Relaxed surfaces of Ba2Be2ZrO6 (C2/m)

Miller indices refer to the conventional cell with roughly a = 9.7 Å, b = 5.5 Å, c = 6.3 Å, beta = 119.2°. A slab's termination, or an adsorbate's site, needn't be the most stable one. Unless it was free, the lattice is the bulk crystal's, which may come from another functional.

A (001) slab with F added as an adsorbate (4 Ba, 4 Be, 1 F, 12 O and 2 Zr atoms, net moment 1 μB), relaxed in r2SCAN with the first 12 atoms held:
23
Lattice="5.5332 0 0 -2.7666 4.8264 0 0 0 24.9779" pbc="T T F"
Ba 0 3.075 6.834
O 1.45 0.677 7.109
O 4.083 0.677 7.109
Be 2.767 1.446 7.181
O 2.767 2.948 7.512
Zr 2.767 4.824 8.425
O 0 1.887 9.407
Be 0 3.381 9.811
O -1.33 4.162 9.854
O 1.33 4.162 9.854
Ba 2.767 1.735 10.267
Ba 2.767 4.811 12.211
O 1.338 2.393 12.51
O -1.317 2.381 12.635
Be 0.012 3.165 12.669
O -0.002 4.672 12.972
Zr 2.72 1.698 13.97
O 2.692 3.564 14.867
O 1.149 1.039 15.133
O 4.087 0.977 15.376
Be -0.083 0.144 15.676
Ba -0.215 3.475 15.94
F -2.543 4.582 17.146

A (001) slab (4 Ba, 4 Be, 12 O and 2 Zr atoms), relaxed in r2SCAN with the first 12 atoms held:
22
Lattice="5.5332 0 0 -2.7666 4.8264 0 0 0 24.9779" pbc="T T F"
Ba 0 3.075 6.834
O 1.45 0.677 7.109
O 4.083 0.677 7.109
Be 2.767 1.446 7.181
O 2.767 2.948 7.512
Zr 2.767 4.824 8.425
O 0 1.887 9.407
Be 0 3.381 9.811
O -1.33 4.162 9.854
O 1.33 4.162 9.854
Ba 2.767 1.735 10.267
Ba 2.767 4.811 12.211
O 1.329 2.386 12.586
O -1.329 2.378 12.658
Be -0.001 3.166 12.662
O -0.007 4.659 13.065
Zr 2.728 1.72 14.047
O 2.701 3.598 14.957
Be -0.077 0.273 15.292
O 1.236 1.051 15.317
O 4.137 1.035 15.411
Ba -0.061 3.467 15.637

A (001) slab (4 Ba, 4 Be, 12 O and 2 Zr atoms), relaxed in HSE06+D4 with the first 12 atoms held:
22
Lattice="5.5332 0 0 -2.7666 4.8264 0 0 0 24.9779" pbc="T T F"
Ba 0 3.075 6.834
O 1.45 0.677 7.109
O 4.083 0.677 7.109
Be 2.767 1.446 7.181
O 2.767 2.948 7.512
Zr 2.767 4.824 8.425
O 0 1.887 9.407
Be 0 3.381 9.811
O -1.33 4.162 9.854
O 1.33 4.162 9.854
Ba 2.767 1.735 10.267
Ba 2.767 4.811 12.211
O -1.327 2.377 12.606
O 1.327 2.377 12.606
Be 0 3.159 12.632
O 0 4.651 13.031
Zr 2.767 1.705 14.015
O 2.767 3.569 14.933
Be 0 0.245 15.253
O 1.314 1.014 15.307
O 4.219 1.014 15.307
Ba 0 3.445 15.568
